Relaxed structures from a DFT study of one H2 molecule in amorphous Al2O3

They can include metastable forms, forms that only their symmetry keeps from distorting, and reference structures, such as a clean host or a free molecule. Many lattices were held, and may come from another functional. Learned potentials proposed many of the starting structures, and made any amorphous part.

A cell of the film with one added H2 (44 Al, 2 H and 66 O atoms), relaxed in r2SCAN+rVV10:
112
Lattice="10.4265 -0.0272 -0.0919 -0.0272 10.315 0.1834 -0.0919 0.1834 10.7896" pbc="T T T"
Al 0.521 5.83 0.133
Al 4.879 7.548 0.095
O 0.528 2.089 0.226
O 4.735 5.779 0.192
Al 2.752 9.783 0.254
O 4.32 0.373 0.504
O 9.04 9.263 0.453
Al 10.026 0.518 0.682
O 8.683 1.735 0.745
O 2.071 5.543 0.988
O 1.078 9.76 0.99
Al 9.727 3.253 1.063
Al 0.026 8.201 1.079
Al 6.917 4.512 1.187
O 9.603 6.559 1.171
Al 7.269 9.237 1.225
Al 2.002 2.666 1.327
O 5.645 8.475 1.347
O 5.979 3.02 1.585
Al 7.493 2.098 2.012
O 8.326 3.83 1.955
O 6.821 0.333 2.129
O 6.812 5.962 2.161
O 0.636 3.483 2.291
O 2.017 1.253 2.427
Al 8.4 6.766 2.439
O 3.168 9.193 2.419
Al 4.879 10.052 2.407
O 9.964 0.123 2.54
O 3.194 3.7 2.566
Al 2.716 5.401 2.567
O 8.045 8.483 2.679
O 0.763 8.05 2.836
Al 4.75 2.961 2.852
Al 1.301 9.84 2.865
O 4.041 6.487 3.031
O 4.469 1.293 3.367
Al 5.636 5.903 3.486
Al 8.311 10.232 3.48
O 8.137 1.792 3.642
Al 3.628 8.099 3.741
O 5.483 4.159 3.935
O 1.508 5.474 3.865
O 9.255 6.287 3.891
Al 2.782 1.212 4.028
Al 1.1 3.712 3.991
O 5.124 8.993 4.007
Al 0.49 6.927 4.187
O 6.652 6.818 4.583
O 1.926 9.98 4.604
O 2.277 2.657 4.926
Al 8.612 2.923 4.92
O 10.259 3.386 5.005
Al 6.387 8.501 5.12
O 7.658 9.749 5.078
O 2.904 7.505 5.242
O 7.656 4.417 5.323
Al 8.175 6.094 5.256
Al 5.901 4.284 5.694
H 9.948 4.944 5.744
O 0.436 7.739 5.756
O 4.765 5.508 6.024
Al 1.891 8.845 6.049
H 9.841 5.551 6.196
O 8.258 1.961 6.307
Al 8.264 0.225 6.375
O 8.297 7.345 6.439
Al 3.266 6.171 6.475
Al 1.778 2.788 6.718
O 2.016 4.902 6.713
O 5.921 8.381 6.823
O 3.308 9.624 6.831
O 5.919 3.084 6.93
O 1.4 1.024 6.973
O 9.685 9.739 6.998
Al 9.793 7.896 7.284
O 3.352 2.368 7.569
Al 3.05 0.628 7.827
O 7.38 0.401 7.897
Al 7.23 2.214 7.854
O 3.348 7.269 7.918
Al 7.121 7.499 7.862
Al 4.508 8.683 7.854
O 1.053 8.522 8.01
O 0.692 3.294 8.147
Al 0.893 5.037 8.063
O 7.031 5.728 8.075
Al 4.715 3.165 8.241
O 9.836 5.962 8.186
Al 0.526 10.306 8.311
O 8.471 3.212 8.71
O 8.452 8.282 8.742
O 4.54 10.22 8.793
O 4.384 4.717 8.906
Al 8.453 4.996 9.057
O 9.762 0.721 9.184
O 5.853 2.255 9.233
Al 2.043 7.614 9.233
O 2.037 0.216 9.265
Al 10.067 2.543 9.27
O 5.67 7.6 9.258
Al 5.743 5.738 9.397
O 1.821 5.753 9.392
Al 8.237 9.896 9.45
Al 5.374 0.724 9.923
O 9.845 4.546 10.396
Al 3.195 4.966 10.382
O 7.142 5.118 10.351
O 0.668 7.697 10.423
O 3.204 8.347 10.439
O 6.807 10.177 10.466
O 2.908 3.32 10.777

A cell of the film with one added H2 (44 Al, 2 H and 66 O atoms), relaxed in r2SCAN+rVV10:
112
Lattice="10.7622 0.0518 -0.1231 0.0518 10.4534 0.0866 -0.1231 0.0866 10.4539" pbc="T T T"
Al 6.678 7.489 -0.013
O 0.348 1.056 0.303
O 3.082 4.428 0.416
H 8.433 1.889 0.458
H 8.683 2.57 0.621
O 5.58 8.918 0.881
Al 9.173 9.435 0.882
O 0.22 6.223 1.034
O 2.985 7.194 1.029
O 8.115 8.042 0.956
Al 3.82 8.798 1.034
O 5.993 1.368 1.095
Al 7.005 4.792 1.187
Al 10.425 4.669 1.312
Al 1.051 0.192 1.571
O 2.821 10.163 1.644
O 10.688 9.378 1.879
O 8.154 10.495 1.857
O 8.715 4.415 1.962
Al 6.317 10.128 1.982
Al 2.755 3.85 2.061
O 0.985 3.68 2.229
O 6.671 6.195 2.348
O 3.69 2.421 2.527
O 5.947 3.93 2.461
Al 5.573 2.202 2.635
Al 7.799 7.512 2.641
Al 2.829 6.934 2.736
Al 3.317 0.714 3.014
O 3.289 5.27 3.035
O 5.085 0.403 3.112
O 1.369 1.041 3.142
O 3.955 8.222 3.062
Al 8.545 0.953 3.163
O 9.693 2.206 3.155
O 6.756 8.811 3.203
Al 10.756 8.24 3.276
O 9.258 7.511 3.494
O 7.194 2.027 3.66
Al 8.621 3.707 3.663
O 1.417 7.178 3.691
Al 0.52 2.799 3.827
Al 6.008 5.131 3.857
Al 5.363 8.267 4.064
O 10.199 4.234 4.372
O 8.464 0.114 4.694
O 2.021 3.502 4.679
O 7.435 4.567 4.717
Al 3.14 4.819 4.738
O 3.058 0.187 4.793
Al 1.283 0.271 4.811
O 5.661 6.668 4.785
O 0.62 9.158 4.817
O 4.723 4.138 4.993
Al 7.26 1.341 5.442
O 0.585 1.663 5.541
Al 1.458 7.595 5.533
O 5.461 9.03 5.649
O 5.495 1.457 5.671
O 2.705 6.136 5.786
Al 10.442 5.095 5.876
Al 4.536 10.474 5.917
O 0.018 6.79 6.06
Al 8.631 9.511 6.155
O 8.038 2.664 6.27
Al 1.558 2.897 6.33
Al 4.797 2.952 6.305
Al 6.131 7.309 6.444
O 7.876 7.94 6.384
Al 7.488 4.441 6.659
O 8.958 5.463 6.693
O 3.18 2.378 6.872
O 7.607 0.214 6.996
O 0.778 4.224 7.041
O 2.177 8.19 7.049
Al 9.424 7.203 7.069
O 9.942 9.141 7.262
O 6.565 5.89 7.422
O 5.818 3.604 7.507
Al 3.054 6.56 7.484
O 4.599 7.482 7.506
O 4.21 10.43 7.665
Al 8.238 2.221 7.973
O 1.49 0.127 8.206
Al 2.925 1.21 8.299
O 9.857 1.591 8.328
O 8.129 3.892 8.433
O 3.77 5.037 8.493
Al 4.738 8.931 8.479
Al 5.708 5.038 8.747
Al 1.963 8.877 8.657
Al 10.481 10.265 8.655
O 9.825 6.66 8.758
Al 7.455 10.209 8.772
O 6.98 1.421 9.046
O 1.722 2.626 8.983
O 6.44 8.804 8.984
O 2.05 6.729 9.09
Al 8.918 5.191 9.238
O 4.094 2.101 9.405
Al 3.108 3.597 9.363
Al 0.085 2.468 9.629
O 8.947 9.941 9.649
O 0.551 8.782 9.724
O 3.44 9.022 9.657
Al 0.414 7.027 9.948
Al 5.763 2.244 10.002
O 5.133 6.525 10.014
O 10.161 4.087 10.089
O 5.953 3.975 10.244
O 7.573 5.908 10.22
Al 3.399 6.155 10.213

A cell of the film with one added H2 (44 Al, 2 H and 66 O atoms), relaxed in r2SCAN+rVV10:
112
Lattice="10.7622 0.0518 -0.1231 0.0518 10.4534 0.0866 -0.1231 0.0866 10.4539" pbc="T T T"
Al 6.688 7.49 -0.01
O 0.293 1.024 0.297
O 3.102 4.425 0.415
H 2.146 2.067 0.667
H 2.862 1.886 0.765
O 5.585 8.922 0.881
Al 9.177 9.462 0.872
O 0.2 6.17 1.003
O 2.981 7.188 1.033
O 8.125 8.061 0.955
O 5.961 1.389 1.1
Al 3.827 8.789 1.053
Al 7.011 4.786 1.187
Al 10.415 4.617 1.311
Al 1.043 0.189 1.581
O 8.101 0.092 1.733
O 2.817 10.14 1.677
O 8.699 4.358 1.943
O 10.679 9.38 1.89
Al 6.324 10.139 1.97
Al 2.777 3.833 2.069
O 1 3.669 2.234
O 6.685 6.199 2.339
O 5.943 3.938 2.458
Al 7.814 7.513 2.634
Al 5.582 2.208 2.664
O 3.728 2.439 2.662
Al 2.84 6.929 2.743
Al 3.329 0.705 3.049
O 3.294 5.265 3.038
O 5.096 0.382 3.117
O 1.378 1.043 3.149
O 3.979 8.21 3.053
Al 8.55 0.944 3.159
O 9.705 2.188 3.155
O 6.784 8.824 3.193
Al 10.757 8.241 3.286
O 9.268 7.492 3.494
O 7.204 2.03 3.659
Al 8.609 3.685 3.655
O 1.427 7.19 3.689
Al 0.524 2.8 3.834
Al 6.008 5.14 3.851
Al 5.387 8.282 4.054
O 10.189 4.231 4.35
O 8.455 0.109 4.694
O 2.006 3.518 4.698
O 7.428 4.557 4.704
Al 3.14 4.82 4.744
O 3.057 0.17 4.811
Al 1.283 0.274 4.82
O 5.676 6.68 4.775
O 0.621 9.163 4.82
O 4.727 4.158 5.01
Al 7.258 1.341 5.44
Al 1.466 7.603 5.535
O 0.587 1.665 5.552
O 5.474 9.034 5.644
O 5.493 1.46 5.661
Al 10.436 5.106 5.846
O 2.713 6.147 5.783
Al 4.544 10.47 5.922
O 0.024 6.797 6.048
Al 8.62 9.515 6.164
O 8.039 2.665 6.259
Al 1.546 2.907 6.349
Al 4.799 2.956 6.303
Al 6.13 7.311 6.438
O 7.869 7.946 6.393
Al 7.493 4.447 6.643
O 8.945 5.48 6.637
O 3.18 2.377 6.859
O 7.595 0.224 7.003
O 0.757 4.242 7.034
Al 9.422 7.195 7.054
O 2.179 8.194 7.057
O 9.943 9.137 7.251
O 6.552 5.881 7.407
O 5.824 3.584 7.516
Al 3.06 6.565 7.483
O 4.603 7.49 7.506
O 4.221 10.428 7.67
Al 8.238 2.228 7.963
O 1.496 0.12 8.223
Al 2.931 1.206 8.275
O 9.85 1.571 8.299
O 8.148 3.907 8.407
O 3.77 5.036 8.48
Al 4.742 8.929 8.493
Al 10.479 10.245 8.644
Al 5.704 5.033 8.735
O 9.83 6.63 8.738
Al 1.968 8.866 8.672
Al 7.458 10.221 8.782
O 1.697 2.634 8.928
O 6.444 8.813 8.991
O 7.024 1.439 9.089
O 2.058 6.726 9.092
Al 3.089 3.603 9.342
Al 8.921 5.18 9.264
O 4.098 2.115 9.377
Al 0.063 2.438 9.6
O 8.952 9.921 9.631
O 0.546 8.764 9.722
O 3.444 9.022 9.67
Al 0.409 7.008 9.938
Al 5.767 2.255 9.998
O 5.138 6.529 10.007
O 10.126 4.024 10.099
O 5.968 3.982 10.237
O 7.585 5.915 10.23
Al 3.407 6.156 10.218

A cell of the film with one added H2 (44 Al, 2 H and 66 O atoms), relaxed in r2SCAN+rVV10:
112
Lattice="10.7622 0.0518 -0.1231 0.0518 10.4534 0.0866 -0.1231 0.0866 10.4539" pbc="T T T"
Al 6.7 7.492 0.026
O 0.261 0.947 0.368
O 3.125 4.429 0.459
O 5.597 8.901 0.925
Al 9.201 9.447 0.893
O 0.205 6.099 0.984
O 8.14 8.049 0.995
O 6.009 1.375 1.118
O 3.003 7.182 1.062
Al 3.836 8.791 1.071
Al 6.996 4.783 1.231
Al 10.386 4.574 1.363
Al 1.048 0.133 1.62
O 2.824 10.143 1.679
O 8.12 0.064 1.764
O 10.695 9.313 1.921
O 8.672 4.356 1.999
Al 6.34 10.128 1.998
Al 2.768 3.837 2.09
O 1 3.631 2.242
O 6.668 6.193 2.382
O 5.914 3.928 2.49
O 3.69 2.402 2.558
Al 5.572 2.193 2.659
Al 7.815 7.497 2.67
Al 2.854 6.919 2.771
Al 3.324 0.697 3.041
O 5.095 0.39 3.127
O 3.295 5.252 3.076
O 3.97 8.216 3.094
Al 8.544 0.926 3.188
O 1.37 1.007 3.171
O 9.696 2.168 3.16
O 6.789 8.814 3.232
Al 10.755 8.191 3.319
O 9.268 7.438 3.536
O 7.202 2.019 3.685
Al 8.591 3.654 3.689
O 1.431 7.144 3.718
Al 0.519 2.754 3.833
Al 5.993 5.124 3.886
Al 5.387 8.269 4.083
O 10.195 4.202 4.348
O 8.455 0.097 4.723
O 2.015 3.473 4.7
O 7.407 4.528 4.732
Al 1.289 0.23 4.834
O 3.064 0.175 4.821
Al 3.132 4.794 4.776
O 5.66 6.666 4.811
O 0.624 9.122 4.84
O 4.713 4.126 5.046
Al 7.251 1.328 5.475
O 0.572 1.617 5.549
Al 1.48 7.579 5.563
O 5.484 1.455 5.695
O 5.474 9.031 5.667
Al 10.427 5.074 5.844
O 2.717 6.11 5.832
Al 4.538 10.461 5.95
O 0.061 6.754 6.105
Al 8.617 9.499 6.19
O 8.044 2.651 6.289
Al 1.546 2.842 6.329
Al 4.784 2.938 6.357
O 7.87 7.93 6.413
Al 6.138 7.306 6.466
O 8.932 5.478 6.595
Al 7.491 4.441 6.662
O 3.154 2.376 6.936
O 7.588 0.203 7.025
O 0.708 4.138 7.026
O 2.222 8.216 7.043
Al 9.42 7.164 7.067
O 9.946 9.107 7.266
O 6.55 5.871 7.433
Al 3.105 6.595 7.5
O 4.636 7.508 7.547
O 5.815 3.577 7.557
O 4.229 10.438 7.698
Al 8.276 2.242 7.996
O 1.494 0.085 8.242
O 9.871 1.554 8.345
Al 2.923 1.18 8.364
O 8.161 3.93 8.403
O 3.757 5.038 8.532
Al 4.761 8.954 8.53
H 1.007 4.761 8.697
O 9.829 6.578 8.75
Al 1.988 8.83 8.7
Al 10.489 10.212 8.659
Al 5.705 5.025 8.765
Al 7.472 10.229 8.81
O 6.455 8.826 9.037
O 7.056 1.452 9.11
O 1.724 2.534 9.117
O 2.137 6.857 9.102
Al 8.912 5.152 9.348
O 4.118 2.106 9.431
Al 3.092 3.581 9.405
H 1.105 4.855 9.443
O 8.96 9.897 9.649
Al 0.06 2.371 9.713
O 0.54 8.736 9.738
O 3.464 9.075 9.705
Al 0.416 6.981 9.939
Al 5.788 2.251 10.023
O 5.158 6.527 10.032
O 10.016 3.911 10.2
Al 3.431 6.156 10.237
O 5.984 3.98 10.268
O 7.591 5.912 10.287
